Relaxed structures from a DFT study of BF3 adsorbed on Ir(111)

They can include metastable forms and reference structures, such as a clean host or a free molecule. Learned potentials proposed many of the starting structures, and made any amorphous part.

A slab (BF3Ir96), relaxed in rev-vdW-DF2 with the first 64 atoms held:
100
Lattice="10.9144 0 0 -5.4572 9.4522 0 0 0 27.5" pbc="T T F"
Ir 1.364 0.788 6
Ir 4.093 0.788 6
Ir 6.822 0.788 6
Ir 9.55 0.788 6
Ir 0 3.151 6
Ir 2.729 3.151 6
Ir 5.457 3.151 6
Ir 8.186 3.151 6
Ir -1.364 5.514 6
Ir 1.364 5.514 6
Ir 4.093 5.514 6
Ir 6.822 5.514 6
Ir -2.729 7.877 6
Ir 0 7.877 6
Ir 2.729 7.877 6
Ir 5.457 7.877 6
Ir 0 0 8.228
Ir 2.729 0 8.228
Ir 5.457 0 8.228
Ir 8.186 0 8.228
Ir -1.364 2.363 8.228
Ir 1.364 2.363 8.228
Ir 4.093 2.363 8.228
Ir 6.822 2.363 8.228
Ir -2.729 4.726 8.228
Ir 0 4.726 8.228
Ir 2.729 4.726 8.228
Ir 5.457 4.726 8.228
Ir -4.093 7.089 8.228
Ir -1.364 7.089 8.228
Ir 1.364 7.089 8.228
Ir 4.093 7.089 8.228
Ir 0 1.575 10.456
Ir 2.729 1.575 10.456
Ir 5.457 1.575 10.456
Ir 8.186 1.575 10.456
Ir -1.364 3.938 10.456
Ir 1.364 3.938 10.456
Ir 4.093 3.938 10.456
Ir 6.822 3.938 10.456
Ir -2.729 6.301 10.456
Ir 0 6.301 10.456
Ir 2.729 6.301 10.456
Ir 5.457 6.301 10.456
Ir -4.093 8.665 10.456
Ir -1.364 8.665 10.456
Ir 1.364 8.665 10.456
Ir 4.093 8.665 10.456
Ir 1.364 0.788 12.684
Ir 4.093 0.788 12.684
Ir 6.822 0.788 12.684
Ir 9.55 0.788 12.684
Ir 0 3.151 12.684
Ir 2.729 3.151 12.684
Ir 5.457 3.151 12.684
Ir 8.186 3.151 12.684
Ir -1.364 5.514 12.684
Ir 1.364 5.514 12.684
Ir 4.093 5.514 12.684
Ir 6.822 5.514 12.684
Ir -2.729 7.877 12.684
Ir 0 7.877 12.684
Ir 2.729 7.877 12.684
Ir 5.457 7.877 12.684
Ir -1.36 2.361 14.903
Ir 1.368 2.361 14.903
Ir 4.097 2.36 14.901
Ir 6.826 2.361 14.903
Ir -2.724 4.724 14.903
Ir 0.004 4.724 14.903
Ir 2.733 4.724 14.903
Ir 5.461 4.724 14.903
Ir -4.088 7.087 14.902
Ir -1.36 7.087 14.903
Ir 1.368 7.087 14.902
Ir 4.097 7.087 14.903
Ir -5.453 9.45 14.903
Ir -2.724 9.45 14.903
Ir 0.004 9.45 14.903
Ir 2.733 9.45 14.903
Ir 0.013 1.568 17.085
Ir 2.742 1.568 17.085
Ir 5.47 1.568 17.084
Ir 8.199 1.568 17.085
Ir -1.351 3.931 17.085
Ir 1.377 3.93 17.085
Ir 4.106 3.929 17.084
Ir 6.835 3.93 17.085
Ir -2.715 6.294 17.085
Ir 0.013 6.294 17.085
Ir 2.74 6.294 17.085
Ir 5.472 6.295 17.085
Ir -4.08 8.657 17.085
Ir -1.351 8.657 17.085
Ir 1.377 8.657 17.085
Ir 4.106 8.658 17.085
F 4.12 4.135 20.495
B 4.078 5.458 20.478
F 2.911 6.083 20.499
F 5.203 6.156 20.495

A slab (BF3Ir96), relaxed in rev-vdW-DF2 with the first 64 atoms held:
100
Lattice="10.9144 0 0 -5.4572 9.4522 0 0 0 27.5" pbc="T T F"
Ir 1.364 0.788 6
Ir 4.093 0.788 6
Ir 6.822 0.788 6
Ir 9.55 0.788 6
Ir 0 3.151 6
Ir 2.729 3.151 6
Ir 5.457 3.151 6
Ir 8.186 3.151 6
Ir -1.364 5.514 6
Ir 1.364 5.514 6
Ir 4.093 5.514 6
Ir 6.822 5.514 6
Ir -2.729 7.877 6
Ir 0 7.877 6
Ir 2.729 7.877 6
Ir 5.457 7.877 6
Ir 0 0 8.228
Ir 2.729 0 8.228
Ir 5.457 0 8.228
Ir 8.186 0 8.228
Ir -1.364 2.363 8.228
Ir 1.364 2.363 8.228
Ir 4.093 2.363 8.228
Ir 6.822 2.363 8.228
Ir -2.729 4.726 8.228
Ir 0 4.726 8.228
Ir 2.729 4.726 8.228
Ir 5.457 4.726 8.228
Ir -4.093 7.089 8.228
Ir -1.364 7.089 8.228
Ir 1.364 7.089 8.228
Ir 4.093 7.089 8.228
Ir 0 1.575 10.456
Ir 2.729 1.575 10.456
Ir 5.457 1.575 10.456
Ir 8.186 1.575 10.456
Ir -1.364 3.938 10.456
Ir 1.364 3.938 10.456
Ir 4.093 3.938 10.456
Ir 6.822 3.938 10.456
Ir -2.729 6.301 10.456
Ir 0 6.301 10.456
Ir 2.729 6.301 10.456
Ir 5.457 6.301 10.456
Ir -4.093 8.665 10.456
Ir -1.364 8.665 10.456
Ir 1.364 8.665 10.456
Ir 4.093 8.665 10.456
Ir 1.364 0.788 12.684
Ir 4.093 0.788 12.684
Ir 6.822 0.788 12.684
Ir 9.55 0.788 12.684
Ir 0 3.151 12.684
Ir 2.729 3.151 12.684
Ir 5.457 3.151 12.684
Ir 8.186 3.151 12.684
Ir -1.364 5.514 12.684
Ir 1.364 5.514 12.684
Ir 4.093 5.514 12.684
Ir 6.822 5.514 12.684
Ir -2.729 7.877 12.684
Ir 0 7.877 12.684
Ir 2.729 7.877 12.684
Ir 5.457 7.877 12.684
Ir -1.36 2.361 14.903
Ir 1.368 2.361 14.903
Ir 4.097 2.361 14.903
Ir 6.825 2.361 14.903
Ir -2.725 4.724 14.903
Ir 0.004 4.724 14.903
Ir 2.733 4.724 14.903
Ir 5.461 4.723 14.902
Ir -4.089 7.087 14.904
Ir -1.36 7.087 14.903
Ir 1.368 7.087 14.903
Ir 4.097 7.087 14.904
Ir -5.453 9.45 14.904
Ir 0.004 9.45 14.903
Ir -2.724 9.45 14.902
Ir 2.732 9.45 14.902
Ir 0.013 1.569 17.085
Ir 2.741 1.568 17.085
Ir 5.47 1.568 17.085
Ir 8.199 1.568 17.085
Ir -1.352 3.931 17.085
Ir 1.377 3.931 17.085
Ir 4.106 3.931 17.085
Ir 6.834 3.931 17.085
Ir -2.715 6.294 17.085
Ir 0.013 6.294 17.085
Ir 2.741 6.294 17.085
Ir 5.47 6.292 17.085
Ir -4.079 8.658 17.085
Ir -1.351 8.657 17.085
Ir 1.377 8.657 17.085
Ir 4.104 8.658 17.085
F 5.442 6.569 20.512
B 5.469 7.893 20.492
F -4.286 8.531 20.504
F 4.336 8.577 20.511

A slab (BF3Ir96), relaxed in rev-vdW-DF2 with the first 64 atoms held:
100
Lattice="10.9144 0 0 -5.4572 9.4522 0 0 0 27.5" pbc="T T F"
Ir 1.364 0.788 6
Ir 4.093 0.788 6
Ir 6.822 0.788 6
Ir 9.55 0.788 6
Ir 0 3.151 6
Ir 2.729 3.151 6
Ir 5.457 3.151 6
Ir 8.186 3.151 6
Ir -1.364 5.514 6
Ir 1.364 5.514 6
Ir 4.093 5.514 6
Ir 6.822 5.514 6
Ir -2.729 7.877 6
Ir 0 7.877 6
Ir 2.729 7.877 6
Ir 5.457 7.877 6
Ir 0 0 8.228
Ir 2.729 0 8.228
Ir 5.457 0 8.228
Ir 8.186 0 8.228
Ir -1.364 2.363 8.228
Ir 1.364 2.363 8.228
Ir 4.093 2.363 8.228
Ir 6.822 2.363 8.228
Ir -2.729 4.726 8.228
Ir 0 4.726 8.228
Ir 2.729 4.726 8.228
Ir 5.457 4.726 8.228
Ir -4.093 7.089 8.228
Ir -1.364 7.089 8.228
Ir 1.364 7.089 8.228
Ir 4.093 7.089 8.228
Ir 0 1.575 10.456
Ir 2.729 1.575 10.456
Ir 5.457 1.575 10.456
Ir 8.186 1.575 10.456
Ir -1.364 3.938 10.456
Ir 1.364 3.938 10.456
Ir 4.093 3.938 10.456
Ir 6.822 3.938 10.456
Ir -2.729 6.301 10.456
Ir 0 6.301 10.456
Ir 2.729 6.301 10.456
Ir 5.457 6.301 10.456
Ir -4.093 8.665 10.456
Ir -1.364 8.665 10.456
Ir 1.364 8.665 10.456
Ir 4.093 8.665 10.456
Ir 1.364 0.788 12.684
Ir 4.093 0.788 12.684
Ir 6.822 0.788 12.684
Ir 9.55 0.788 12.684
Ir 0 3.151 12.684
Ir 2.729 3.151 12.684
Ir 5.457 3.151 12.684
Ir 8.186 3.151 12.684
Ir -1.364 5.514 12.684
Ir 1.364 5.514 12.684
Ir 4.093 5.514 12.684
Ir 6.822 5.514 12.684
Ir -2.729 7.877 12.684
Ir 0 7.877 12.684
Ir 2.729 7.877 12.684
Ir 5.457 7.877 12.684
Ir -1.36 2.361 14.903
Ir 1.369 2.361 14.903
Ir 4.097 2.36 14.902
Ir 6.826 2.361 14.903
Ir -2.724 4.723 14.903
Ir 0.004 4.723 14.903
Ir 2.733 4.723 14.903
Ir 5.461 4.723 14.903
Ir -4.088 7.087 14.902
Ir -1.36 7.087 14.903
Ir 1.368 7.087 14.902
Ir 4.098 7.087 14.903
Ir -5.453 9.45 14.903
Ir -2.724 9.45 14.903
Ir 0.004 9.45 14.903
Ir 2.733 9.45 14.903
Ir 0.013 1.568 17.085
Ir 2.742 1.568 17.085
Ir 5.471 1.568 17.085
Ir 8.199 1.568 17.085
Ir -1.351 3.931 17.085
Ir 1.377 3.93 17.085
Ir 4.106 3.929 17.085
Ir 6.836 3.93 17.085
Ir -2.715 6.294 17.085
Ir 0.013 6.294 17.085
Ir 2.74 6.295 17.085
Ir 5.472 6.295 17.085
Ir -4.08 8.657 17.085
Ir -1.351 8.657 17.085
Ir 1.378 8.657 17.085
Ir 4.106 8.658 17.085
F 4.054 4.175 20.495
B 4.086 5.499 20.481
F 5.249 6.132 20.504
F 2.957 6.189 20.497

A slab (BF3Ir96), relaxed in rev-vdW-DF2 with the first 64 atoms held:
100
Lattice="10.9144 0 0 -5.4572 9.4522 0 0 0 27.5" pbc="T T F"
Ir 1.364 0.788 6
Ir 4.093 0.788 6
Ir 6.822 0.788 6
Ir 9.55 0.788 6
Ir 0 3.151 6
Ir 2.729 3.151 6
Ir 5.457 3.151 6
Ir 8.186 3.151 6
Ir -1.364 5.514 6
Ir 1.364 5.514 6
Ir 4.093 5.514 6
Ir 6.822 5.514 6
Ir -2.729 7.877 6
Ir 0 7.877 6
Ir 2.729 7.877 6
Ir 5.457 7.877 6
Ir 0 0 8.228
Ir 2.729 0 8.228
Ir 5.457 0 8.228
Ir 8.186 0 8.228
Ir -1.364 2.363 8.228
Ir 1.364 2.363 8.228
Ir 4.093 2.363 8.228
Ir 6.822 2.363 8.228
Ir -2.729 4.726 8.228
Ir 0 4.726 8.228
Ir 2.729 4.726 8.228
Ir 5.457 4.726 8.228
Ir -4.093 7.089 8.228
Ir -1.364 7.089 8.228
Ir 1.364 7.089 8.228
Ir 4.093 7.089 8.228
Ir 0 1.575 10.456
Ir 2.729 1.575 10.456
Ir 5.457 1.575 10.456
Ir 8.186 1.575 10.456
Ir -1.364 3.938 10.456
Ir 1.364 3.938 10.456
Ir 4.093 3.938 10.456
Ir 6.822 3.938 10.456
Ir -2.729 6.301 10.456
Ir 0 6.301 10.456
Ir 2.729 6.301 10.456
Ir 5.457 6.301 10.456
Ir -4.093 8.665 10.456
Ir -1.364 8.665 10.456
Ir 1.364 8.665 10.456
Ir 4.093 8.665 10.456
Ir 1.364 0.788 12.684
Ir 4.093 0.788 12.684
Ir 6.822 0.788 12.684
Ir 9.55 0.788 12.684
Ir 0 3.151 12.684
Ir 2.729 3.151 12.684
Ir 5.457 3.151 12.684
Ir 8.186 3.151 12.684
Ir -1.364 5.514 12.684
Ir 1.364 5.514 12.684
Ir 4.093 5.514 12.684
Ir 6.822 5.514 12.684
Ir -2.729 7.877 12.684
Ir 0 7.877 12.684
Ir 2.729 7.877 12.684
Ir 5.457 7.877 12.684
Ir -1.36 2.361 14.903
Ir 1.368 2.361 14.903
Ir 4.097 2.361 14.903
Ir 6.825 2.361 14.903
Ir -2.725 4.724 14.902
Ir 0.004 4.724 14.903
Ir 2.733 4.724 14.902
Ir 5.461 4.724 14.903
Ir -4.089 7.087 14.903
Ir -1.36 7.087 14.903
Ir 1.368 7.087 14.903
Ir 4.097 7.087 14.903
Ir -5.453 9.449 14.902
Ir -2.725 9.45 14.903
Ir 0.004 9.45 14.903
Ir 2.733 9.45 14.903
Ir 0.013 1.566 17.085
Ir 2.742 1.568 17.085
Ir 5.47 1.568 17.085
Ir 8.198 1.568 17.085
Ir -1.353 3.932 17.085
Ir 1.379 3.932 17.085
Ir 4.106 3.931 17.085
Ir 6.834 3.931 17.085
Ir -2.716 6.294 17.085
Ir 0.013 6.295 17.085
Ir 2.741 6.294 17.085
Ir 5.47 6.294 17.085
Ir -4.08 8.657 17.085
Ir -1.352 8.657 17.085
Ir 1.377 8.657 17.085
Ir 4.106 8.657 17.085
F 0.024 1.807 20.491
B 0.02 3.131 20.477
F -1.128 3.789 20.5
F 1.165 3.796 20.494

A slab (BF3Ir96), relaxed in rev-vdW-DF2 with the first 64 atoms held:
100
Lattice="10.9144 0 0 -5.4572 9.4522 0 0 0 27.5" pbc="T T F"
Ir 1.364 0.788 6
Ir 4.093 0.788 6
Ir 6.822 0.788 6
Ir 9.55 0.788 6
Ir 0 3.151 6
Ir 2.729 3.151 6
Ir 5.457 3.151 6
Ir 8.186 3.151 6
Ir -1.364 5.514 6
Ir 1.364 5.514 6
Ir 4.093 5.514 6
Ir 6.822 5.514 6
Ir -2.729 7.877 6
Ir 0 7.877 6
Ir 2.729 7.877 6
Ir 5.457 7.877 6
Ir 0 0 8.228
Ir 2.729 0 8.228
Ir 5.457 0 8.228
Ir 8.186 0 8.228
Ir -1.364 2.363 8.228
Ir 1.364 2.363 8.228
Ir 4.093 2.363 8.228
Ir 6.822 2.363 8.228
Ir -2.729 4.726 8.228
Ir 0 4.726 8.228
Ir 2.729 4.726 8.228
Ir 5.457 4.726 8.228
Ir -4.093 7.089 8.228
Ir -1.364 7.089 8.228
Ir 1.364 7.089 8.228
Ir 4.093 7.089 8.228
Ir 0 1.575 10.456
Ir 2.729 1.575 10.456
Ir 5.457 1.575 10.456
Ir 8.186 1.575 10.456
Ir -1.364 3.938 10.456
Ir 1.364 3.938 10.456
Ir 4.093 3.938 10.456
Ir 6.822 3.938 10.456
Ir -2.729 6.301 10.456
Ir 0 6.301 10.456
Ir 2.729 6.301 10.456
Ir 5.457 6.301 10.456
Ir -4.093 8.665 10.456
Ir -1.364 8.665 10.456
Ir 1.364 8.665 10.456
Ir 4.093 8.665 10.456
Ir 1.364 0.788 12.684
Ir 4.093 0.788 12.684
Ir 6.822 0.788 12.684
Ir 9.55 0.788 12.684
Ir 0 3.151 12.684
Ir 2.729 3.151 12.684
Ir 5.457 3.151 12.684
Ir 8.186 3.151 12.684
Ir -1.364 5.514 12.684
Ir 1.364 5.514 12.684
Ir 4.093 5.514 12.684
Ir 6.822 5.514 12.684
Ir -2.729 7.877 12.684
Ir 0 7.877 12.684
Ir 2.729 7.877 12.684
Ir 5.457 7.877 12.684
Ir -1.36 2.361 14.902
Ir 1.368 2.361 14.903
Ir 4.096 2.361 14.902
Ir 6.825 2.361 14.903
Ir -2.724 4.724 14.903
Ir 0.004 4.724 14.903
Ir 2.733 4.724 14.903
Ir 5.461 4.724 14.903
Ir -4.089 7.087 14.903
Ir -1.36 7.087 14.903
Ir 1.368 7.086 14.902
Ir 4.097 7.087 14.903
Ir -5.453 9.45 14.903
Ir -2.725 9.45 14.903
Ir 0.004 9.45 14.903
Ir 2.733 9.45 14.903
Ir 0.013 1.568 17.084
Ir 2.741 1.568 17.085
Ir 5.469 1.569 17.085
Ir 8.2 1.569 17.085
Ir -1.352 3.931 17.085
Ir 1.377 3.931 17.085
Ir 4.106 3.931 17.085
Ir 6.834 3.932 17.085
Ir -2.716 6.294 17.085
Ir 0.013 6.294 17.085
Ir 2.741 6.294 17.084
Ir 5.47 6.294 17.085
Ir -4.08 8.657 17.085
Ir -1.352 8.657 17.085
Ir 1.377 8.655 17.085
Ir 4.106 8.657 17.085
B 6.85 0.803 20.481
F 5.69 1.44 20.499
F 7.982 1.49 20.499
F 1.422 8.932 20.498
